Relaxed structures: La2Al2Se

The outermost plane of La on both faces of a (11-20) film of La2Al2Se was replaced by Y, Gd or Lu. The film has 20 atoms in its cell. They relaxed, at the in-plane lattice that an earlier step gave it.

A (11-20) film of La2Al2Se, about 9 Å thick (on the ordered crystal's own axes), relaxed in PBEsol:
20
Lattice="8.201 -0.0002 0 -2.3274 7.2006 0 0 0 19.5534" pbc="T T F"
Al 3.201 2.337 6.417
Al 2.673 4.864 6.417
La 6.082 0.779 6.618
Se -1.164 3.6 6.574
La -0.208 6.421 6.618
Se 0 0 8.62
Al 3.777 1.242 8.657
La 0.834 2.935 8.686
La 5.04 4.265 8.686
Al 2.096 5.959 8.657
La 6.204 0.665 10.867
Al 3.26 2.358 10.897
Se -1.164 3.6 10.933
Al 2.614 4.842 10.897
La -0.33 6.535 10.867
La 0.956 2.821 12.935
La 4.918 4.379 12.935
Se 0 0 12.98
Al 3.837 1.264 13.136
Al 2.037 5.937 13.136

A (11-20) film of La2Al2Se, about 9 Å thick (on the ordered crystal's own axes), relaxed in r2SCAN:
20
Lattice="8.201 -0.0002 0 -2.3274 7.2006 0 0 0 19.5534" pbc="T T F"
Al 3.196 2.339 6.382
Al 2.677 4.861 6.382
La 6.059 0.771 6.53
Se -1.164 3.6 6.52
La -0.185 6.43 6.53
Se 0 0 8.59
Al 3.791 1.248 8.639
Al 2.083 5.952 8.639
La 0.849 2.94 8.661
La 5.025 4.261 8.661
La 6.188 0.66 10.892
Al 3.247 2.352 10.914
Al 2.627 4.849 10.914
La -0.315 6.54 10.892
Se -1.164 3.6 10.964
Se 0 0 13.033
La 0.979 2.829 13.023
La 4.895 4.371 13.023
Al 3.841 1.261 13.171
Al 2.032 5.939 13.171

A (11-20) film of La2Al2Se, about 9 Å thick (on the ordered crystal's own axes), with Y for the outermost La, relaxed in PBEsol:
20
Lattice="8.201 -0.0002 0 -2.3274 7.2006 0 0 0 19.7191" pbc="T T F"
Al 3.189 2.298 6.494
Al 2.685 4.903 6.494
Se -1.164 3.6 6.664
Y 6.025 0.825 6.919
Y -0.151 6.375 6.919
Se 0 0 8.632
Al 3.751 1.237 8.746
Al 2.123 5.964 8.746
La 0.839 2.939 8.754
La 5.034 4.262 8.754
La 6.198 0.661 10.965
Al 3.286 2.363 10.973
Al 2.587 4.837 10.973
La -0.324 6.539 10.965
Se -1.164 3.6 11.087
Y 1.013 2.775 12.8
Y 4.861 4.426 12.8
Se 0 0 13.055
Al 3.849 1.302 13.225
Al 2.025 5.898 13.225

A (11-20) film of La2Al2Se, about 9 Å thick (on the ordered crystal's own axes), with Y for the outermost La, relaxed in r2SCAN:
20
Lattice="8.201 -0.0002 0 -2.3274 7.2006 0 0 0 19.7191" pbc="T T F"
Al 3.175 2.294 6.462
Al 2.698 4.906 6.462
Se -1.164 3.6 6.608
Y 5.998 0.808 6.838
Y -0.125 6.392 6.838
Se 0 0 8.586
Al 3.77 1.245 8.731
La 0.853 2.943 8.72
La 5.021 4.257 8.72
Al 2.104 5.956 8.731
La 6.185 0.657 10.999
Al 3.268 2.355 10.988
Al 2.606 4.845 10.988
La -0.311 6.544 10.999
Se -1.164 3.6 11.133
Y 1.039 2.792 12.881
Y 4.835 4.408 12.881
Se 0 0 13.111
Al 3.862 1.306 13.257
Al 2.012 5.895 13.257

A (11-20) film of La2Al2Se, about 9 Å thick (on the ordered crystal's own axes), with Lu for the outermost La, relaxed in PBEsol:
20
Lattice="8.201 -0.0002 0 -2.3274 7.2006 0 0 0 19.7191" pbc="T T F"
Al 3.198 2.286 6.486
Al 2.676 4.915 6.486
Se -1.164 3.6 6.679
Lu 5.99 0.85 6.992
Lu -0.116 6.35 6.992
Se 0 0 8.58
Al 3.734 1.235 8.747
Al 2.139 5.965 8.747
La 0.847 2.94 8.755
La 5.027 4.26 8.755
La 6.191 0.66 10.964
Al 3.303 2.365 10.972
Al 2.571 4.836 10.972
La -0.317 6.54 10.964
Se -1.164 3.6 11.139
Lu 1.047 2.75 12.727
Lu 4.826 4.451 12.727
Se 0 0 13.04
Al 3.839 1.315 13.233
Al 2.034 5.886 13.233

A (11-20) film of La2Al2Se, about 9 Å thick (on the ordered crystal's own axes), with Lu for the outermost La, relaxed in r2SCAN:
20
Lattice="8.201 -0.0002 0 -2.3274 7.2006 0 0 0 19.7191" pbc="T T F"
Al 3.181 2.275 6.456
Al 2.692 4.925 6.456
Se -1.164 3.6 6.623
Lu 5.961 0.817 6.913
Lu -0.087 6.383 6.913
Se 0 0 8.526
Al 3.761 1.244 8.734
La 0.86 2.944 8.712
La 5.014 4.257 8.712
Al 2.112 5.957 8.734
La 6.177 0.656 11.007
Al 3.276 2.356 10.985
Al 2.598 4.844 10.985
La -0.304 6.544 11.007
Se -1.164 3.6 11.193
Lu 1.076 2.783 12.806
Lu 4.797 4.418 12.806
Se 0 0 13.096
Al 3.856 1.325 13.264
Al 2.018 5.875 13.264
